Relaxed structures from a DFT study of one Na atom on free-standing monolayer 1H-MoS2 with one S vacancy in the upper face, at 2% biaxial tension

They can include metastable forms and reference structures, such as a clean host or a free molecule. Learned potentials proposed many of the starting structures, and made any amorphous part.

A slab (Mo27NaS53, net moment 1 μB), relaxed in r2SCAN+rVV10:
81
Lattice="14.5613 8.407 0 -14.5613 8.407 0 0 0 17" pbc="T T F"
S -1.633 2.827 5.946
S -1.629 13.996 5.948
S 1.635 13.979 5.93
S -0.012 16.796 5.941
S -4.853 2.804 5.997
S 1.623 2.783 5.975
S 4.846 2.799 6.012
S -6.471 5.608 6.005
S -3.247 5.618 6
S 0.001 5.618 5.999
S 3.242 5.598 6.01
S 6.469 5.599 6.014
S -11.341 8.413 5.962
S -8.103 8.409 6.006
S -4.867 8.412 6.012
S -1.627 8.415 6.002
S 1.627 8.408 6.002
S 4.863 8.398 6.012
S 8.095 8.401 6.001
S 11.319 8.398 5.952
S -6.483 11.207 6.012
S -3.244 11.209 5.999
S 0.001 11.204 5.992
S 3.248 11.197 5.993
S 6.48 11.201 6.002
S -4.859 14.005 5.997
S 4.863 14.004 5.988
Mo -1.599 0.96 7.431
Mo 0.04 14.926 7.426
Mo -6.468 3.736 7.537
Mo -3.234 3.743 7.527
Mo -0.004 3.72 7.503
Mo 3.228 3.724 7.541
Mo -8.097 6.537 7.536
Mo -4.86 6.543 7.547
Mo -1.631 6.548 7.535
Mo 1.628 6.543 7.539
Mo 8.095 6.535 7.541
Mo -12.992 9.298 7.474
Mo -9.735 9.334 7.536
Mo -6.487 9.341 7.549
Mo -3.243 9.349 7.543
Mo 0.002 9.343 7.534
Mo 3.244 9.341 7.541
Mo 6.483 9.336 7.543
Mo 9.725 9.338 7.522
Mo -4.857 12.144 7.54
Mo 1.626 12.145 7.517
Mo 4.857 12.139 7.53
Mo -1.614 12.15 7.519
Mo -3.219 14.946 7.509
Mo 3.218 14.944 7.499
Mo 6.464 3.731 7.551
Mo 4.855 6.532 7.553
S -1.593 2.749 9.037
S 1.574 2.723 9.043
S -0.002 5.605 9.048
S -11.416 8.379 9.042
S 11.412 8.411 9.019
S -1.562 14.068 9.018
S 1.599 14.057 9.033
S -4.844 2.795 9.063
S -6.48 5.603 9.076
S -3.237 5.602 9.075
S 3.228 5.592 9.082
S 6.478 5.602 9.085
S -8.118 8.401 9.077
S -4.863 8.414 9.082
S -1.621 8.417 9.072
S 1.622 8.414 9.073
S 4.862 8.408 9.082
S 8.115 8.405 9.073
S -9.723 11.195 9.079
S -6.475 11.21 9.083
S -3.228 11.227 9.072
S 0.004 11.223 9.058
S 3.236 11.219 9.068
S 6.475 11.21 9.073
S -4.831 14.02 9.064
S 4.833 14.016 9.053
Na -0.012 3.73 11.07

A slab (Mo27NaS53, net moment 1 μB), relaxed in r2SCAN+rVV10:
81
Lattice="14.5613 8.407 0 -14.5613 8.407 0 0 0 17" pbc="T T F"
S -1.633 2.825 5.937
S 14.55 8.403 5.945
S 1.645 13.992 5.948
S -4.856 2.806 5.998
S 1.624 2.783 5.965
S 4.848 2.8 6.013
S -9.69 5.607 5.996
S -6.464 5.611 6.007
S -3.238 5.614 5.999
S 0.001 5.609 5.994
S 3.232 5.594 6.01
S 6.461 5.601 6.017
S 9.692 5.608 6.006
S -11.33 8.422 5.969
S -8.091 8.414 6.011
S -4.855 8.416 6.016
S -1.62 8.411 6.01
S 1.619 8.404 6.01
S 4.851 8.4 6.016
S 8.081 8.406 6.007
S 11.303 8.405 5.956
S -6.48 11.213 6.018
S -3.242 11.216 6.009
S 0.001 11.206 6.011
S 3.246 11.202 6.003
S 6.476 11.206 6.008
S -1.636 14.014 5.968
Mo -1.612 0.969 7.431
Mo 0.044 14.948 7.431
Mo 1.576 0.909 7.477
Mo -6.466 3.739 7.54
Mo -3.227 3.737 7.523
Mo -0.004 3.713 7.503
Mo 3.22 3.718 7.539
Mo -8.084 6.543 7.542
Mo -4.849 6.542 7.546
Mo -1.619 6.536 7.538
Mo 1.615 6.531 7.542
Mo 8.082 6.54 7.548
Mo -11.324 6.553 7.511
Mo 11.32 6.56 7.522
Mo -9.724 9.341 7.541
Mo 0.001 9.332 7.547
Mo 3.235 9.34 7.549
Mo 6.472 9.34 7.549
Mo 9.713 9.345 7.527
Mo 4.859 12.146 7.539
Mo -4.859 12.152 7.549
Mo -1.62 12.158 7.529
Mo 1.632 12.15 7.527
Mo 6.461 3.735 7.554
Mo 4.843 6.531 7.553
Mo -6.477 9.345 7.553
Mo -3.235 9.349 7.55
S 1.56 2.731 9.045
S -1.581 2.753 9.038
S -11.403 8.403 9.047
S 11.397 8.434 9.028
S -1.575 14.096 9.024
S 1.613 14.08 9.039
S -4.839 2.801 9.065
S 4.834 2.794 9.083
S -9.711 5.618 9.062
S -6.466 5.606 9.079
S -3.227 5.593 9.074
S -0.003 5.575 9.059
S 3.218 5.583 9.082
S 6.464 5.604 9.089
S 9.713 5.622 9.073
S -8.105 8.407 9.083
S -4.853 8.41 9.085
S -1.619 8.399 9.08
S 1.618 8.396 9.082
S 4.852 8.404 9.086
S 8.102 8.412 9.079
S -6.477 11.214 9.088
S -3.231 11.229 9.08
S 0.003 11.214 9.062
S 3.239 11.221 9.077
S 6.477 11.214 9.078
Na 0 13.11 11.063

A slab (Mo27NaS53, net moment 1 μB), relaxed in r2SCAN+rVV10:
81
Lattice="14.5613 8.407 0 -14.5613 8.407 0 0 0 17" pbc="T T F"
S -0.007 0.019 6.364
S -4.855 2.829 6.444
S 1.63 2.812 6.406
S -1.631 2.863 6.372
S -9.693 5.625 6.436
S -3.24 5.642 6.445
S 0.005 5.642 6.436
S 9.702 5.624 6.447
S -11.331 8.447 6.406
S 11.308 8.426 6.393
S 0.003 11.229 6.445
S 3.245 11.221 6.445
S -1.63 14.022 6.394
S 1.643 14.005 6.372
S 4.852 2.824 6.462
S -6.467 5.633 6.453
S 3.24 5.618 6.458
S 6.47 5.624 6.464
S -8.095 8.439 6.458
S -4.857 8.439 6.462
S -1.619 8.438 6.453
S 1.625 8.431 6.453
S 4.859 8.422 6.462
S 8.092 8.43 6.453
S -6.476 11.233 6.464
S -3.234 11.235 6.454
S 6.478 11.227 6.453
Mo 1.569 0.929 7.909
Mo -1.601 0.999 7.854
Mo 0 3.743 7.941
Mo -11.339 6.57 7.941
Mo 0.046 14.964 7.854
Mo 3.224 3.741 7.987
Mo -6.467 3.762 7.986
Mo -3.227 3.763 7.967
Mo 6.468 3.757 8.002
Mo -8.091 6.565 7.985
Mo -4.852 6.566 7.992
Mo -1.617 6.564 7.981
Mo 1.62 6.559 7.985
Mo 4.852 6.554 8
Mo 8.095 6.563 7.992
Mo 11.343 6.572 7.953
Mo -9.729 9.363 7.987
Mo -6.479 9.367 8
Mo -3.234 9.372 7.995
Mo 0.004 9.367 7.987
Mo 3.24 9.364 7.993
Mo 6.479 9.362 7.995
Mo 9.724 9.368 7.973
Mo -4.85 12.171 7.992
Mo -1.606 12.179 7.974
Mo 1.625 12.173 7.967
Mo 4.856 12.166 7.98
S -4.837 2.826 9.511
S -1.574 2.779 9.475
S 1.557 2.752 9.485
S 4.838 2.816 9.531
S -9.727 5.64 9.5
S -6.473 5.63 9.524
S -3.227 5.621 9.518
S 0.001 5.604 9.5
S 3.223 5.611 9.528
S 6.476 5.629 9.535
S 9.734 5.643 9.512
S -11.419 8.413 9.485
S -8.11 8.427 9.528
S -4.853 8.434 9.532
S -1.612 8.43 9.524
S 1.619 8.428 9.525
S 4.858 8.429 9.532
S 8.113 8.434 9.524
S 11.423 8.446 9.466
S -6.469 11.236 9.535
S 0.009 11.247 9.511
S 3.234 11.244 9.518
S 6.474 11.237 9.523
S -3.221 11.251 9.524
S -1.555 14.112 9.466
S 1.6 14.096 9.476
Na 14.322 8.291 10.636

A slab (Mo27NaS53, net moment 1 μB), relaxed in r2SCAN+rVV10:
81
Lattice="14.5613 8.407 0 -14.5613 8.407 0 0 0 17" pbc="T T F"
Na -0.018 14.969 5.931
S -0.011 0.014 7.945
S -1.638 2.838 7.918
S 1.629 2.8 7.942
S -11.323 8.426 7.939
S 11.3 8.41 7.93
S -1.649 13.997 7.936
S 1.654 13.98 7.918
S -4.859 2.811 7.979
S 4.853 2.806 7.992
S -9.688 5.605 7.974
S -6.466 5.61 7.988
S -3.241 5.619 7.981
S 0.001 5.614 7.975
S 3.236 5.601 7.99
S 6.463 5.602 7.997
S 9.69 5.605 7.984
S -8.087 8.414 7.988
S -4.858 8.413 7.996
S -1.623 8.41 7.986
S 1.622 8.404 7.986
S 4.855 8.4 7.996
S 8.079 8.406 7.985
S -6.477 11.212 7.997
S -3.245 11.205 7.985
S 0.001 11.2 7.975
S 3.248 11.194 7.98
S 6.475 11.207 7.988
Mo 1.595 0.924 9.448
Mo -1.624 0.981 9.41
Mo 0.041 14.931 9.412
Mo -6.47 3.74 9.521
Mo -3.229 3.743 9.505
Mo -0.003 3.719 9.484
Mo 3.224 3.725 9.518
Mo 6.465 3.736 9.533
Mo -8.087 6.543 9.52
Mo -4.852 6.543 9.528
Mo -1.619 6.54 9.517
Mo 1.616 6.535 9.52
Mo 4.848 6.533 9.534
Mo 8.085 6.541 9.525
Mo -11.33 6.553 9.48
Mo 11.327 6.557 9.491
Mo -9.721 9.341 9.514
Mo -6.477 9.345 9.533
Mo -3.236 9.347 9.528
Mo 0.001 9.342 9.516
Mo 3.237 9.339 9.526
Mo 6.472 9.341 9.528
Mo 9.712 9.344 9.502
Mo -4.855 12.149 9.525
Mo -1.614 12.146 9.501
Mo 1.624 12.142 9.498
Mo 4.854 12.145 9.516
S 1.566 2.738 11.025
S -4.841 2.8 11.045
S -1.583 2.76 11.02
S -9.723 5.619 11.038
S -0.002 5.582 11.039
S 9.724 5.622 11.049
S -11.403 8.4 11.02
S 11.397 8.428 11.003
S 0.004 11.223 11.041
S -1.569 14.077 10.994
S 1.604 14.066 11.01
S 4.837 2.793 11.06
S -6.472 5.607 11.061
S -3.228 5.598 11.057
S 3.221 5.59 11.063
S 6.47 5.605 11.069
S -8.107 8.408 11.061
S -4.854 8.412 11.067
S -1.613 8.408 11.057
S 1.614 8.405 11.058
S 4.853 8.406 11.067
S 8.104 8.412 11.058
S -6.472 11.214 11.068
S -3.224 11.226 11.057
S 3.231 11.22 11.053
S 6.471 11.215 11.059

A slab (Mo27NaS53, net moment 1 μB), relaxed in r2SCAN+rVV10:
81
Lattice="14.5613 8.407 0 -14.5613 8.407 0 0 0 17" pbc="T T F"
Na 12.952 7.478 5.932
S 0.004 0.004 7.943
S -1.632 2.839 7.917
S 1.633 2.802 7.94
S -11.319 8.423 7.94
S 11.298 8.411 7.936
S -1.63 13.989 7.935
S 1.642 13.984 7.916
S -4.862 2.816 7.978
S 4.854 2.805 7.992
S -9.696 5.604 7.975
S -6.47 5.611 7.988
S -3.241 5.618 7.982
S 0.004 5.617 7.975
S 3.239 5.604 7.989
S 6.465 5.602 7.997
S 9.695 5.599 7.982
S -8.09 8.412 7.99
S -4.86 8.41 7.996
S -1.621 8.409 7.987
S 1.623 8.408 7.988
S 4.852 8.403 7.996
S 8.075 8.407 7.984
S -6.478 11.207 7.997
S -3.245 11.199 7.983
S 0.006 11.198 7.977
S 3.244 11.201 7.981
S 6.472 11.208 7.987
Mo 1.598 0.924 9.444
Mo -1.609 0.987 9.412
Mo 0.049 14.929 9.411
Mo -6.472 3.741 9.52
Mo -3.228 3.741 9.504
Mo 0.001 3.721 9.482
Mo 3.226 3.727 9.516
Mo 6.467 3.735 9.533
Mo -11.339 6.55 9.482
Mo -8.091 6.543 9.521
Mo -4.854 6.541 9.528
Mo -1.618 6.539 9.517
Mo 1.619 6.538 9.521
Mo 4.85 6.535 9.533
Mo 8.089 6.541 9.523
Mo 11.333 6.545 9.492
Mo -9.722 9.34 9.516
Mo -6.478 9.342 9.533
Mo -3.237 9.343 9.527
Mo 0.002 9.341 9.519
Mo 3.236 9.343 9.528
Mo 6.471 9.342 9.527
Mo 9.706 9.349 9.499
Mo -4.854 12.144 9.523
Mo -1.614 12.14 9.498
Mo 4.852 12.146 9.517
Mo 1.624 12.15 9.503
S 1.57 2.739 11.021
S -4.842 2.8 11.044
S -1.577 2.763 11.02
S -9.728 5.619 11.039
S 0.001 5.583 11.039
S 9.727 5.617 11.047
S -11.406 8.4 11.021
S 11.4 8.427 10.993
S 0.002 11.223 11.043
S -1.564 14.069 10.992
S 1.602 14.069 11.019
S 4.837 2.795 11.06
S -6.475 5.606 11.061
S -3.228 5.596 11.056
S 3.224 5.591 11.062
S 6.473 5.606 11.068
S -8.109 8.406 11.062
S -4.854 8.408 11.067
S -1.614 8.406 11.058
S 1.615 8.407 11.061
S 4.853 8.408 11.067
S 8.105 8.413 11.056
S -6.471 11.212 11.068
S -3.224 11.222 11.055
S 3.231 11.223 11.055
S 6.471 11.216 11.059

A slab (Mo27NaS53, net moment 1 μB), relaxed in r2SCAN+rVV10:
81
Lattice="14.5613 8.407 0 -14.5613 8.407 0 0 0 17" pbc="T T F"
Na 0.003 1.828 5.931
S -1.643 2.842 7.918
S 1.634 2.798 7.947
S -11.326 8.413 7.941
S 11.303 8.397 7.933
S -1.632 13.992 7.935
S 1.638 13.973 7.915
S -0.012 16.791 7.944
S -6.475 5.611 7.986
S -3.249 5.629 7.978
S 0.001 5.622 7.975
S 3.243 5.608 7.988
S 6.472 5.602 7.996
S -8.096 8.412 7.99
S -4.863 8.417 7.995
S -1.623 8.416 7.988
S 1.623 8.409 7.989
S 4.859 8.402 7.996
S 8.086 8.403 7.986
S -9.702 11.208 7.991
S -6.477 11.209 7.997
S -3.242 11.208 7.986
S 0.001 11.203 7.98
S 3.245 11.196 7.981
S 6.473 11.203 7.987
S 9.695 11.213 7.976
S -4.86 14.006 7.985
S 4.862 14.005 7.974
Mo -1.624 0.97 9.409
Mo 0.041 14.918 9.408
Mo -6.473 3.739 9.518
Mo -3.24 3.748 9.495
Mo -0.003 3.728 9.484
Mo 3.234 3.73 9.511
Mo 6.468 3.734 9.532
Mo -8.096 6.54 9.52
Mo -4.859 6.545 9.525
Mo -1.623 6.543 9.516
Mo 1.619 6.538 9.52
Mo 4.853 6.535 9.531
Mo 8.094 6.538 9.526
Mo -12.968 9.311 9.451
Mo -9.728 9.338 9.517
Mo -6.483 9.343 9.533
Mo -3.239 9.348 9.529
Mo 0.001 9.343 9.522
Mo 3.24 9.34 9.528
Mo 6.478 9.339 9.528
Mo 9.717 9.341 9.504
Mo -4.855 12.145 9.526
Mo 1.626 12.145 9.504
Mo 4.854 12.14 9.517
Mo -1.615 12.15 9.506
Mo 3.218 14.948 9.482
Mo -3.221 14.951 9.495
S 1.57 2.737 11.013
S -4.841 2.802 11.042
S -1.59 2.764 11.008
S -0.002 5.585 11.038
S 9.73 5.616 11.05
S -11.41 8.388 11.025
S 11.404 8.42 11.005
S 0.004 11.223 11.046
S 4.832 14.02 11.039
S -1.563 14.07 11.004
S 1.599 14.06 11.019
S 4.836 2.795 11.059
S -6.478 5.606 11.059
S -3.236 5.599 11.052
S 3.227 5.59 11.06
S 6.475 5.604 11.068
S -8.114 8.404 11.062
S -4.859 8.411 11.066
S -1.617 8.408 11.059
S 1.617 8.405 11.061
S 4.858 8.405 11.067
S 8.111 8.409 11.058
S -6.473 11.212 11.069
S -3.227 11.225 11.059
S 3.233 11.218 11.056
S 6.473 11.213 11.059
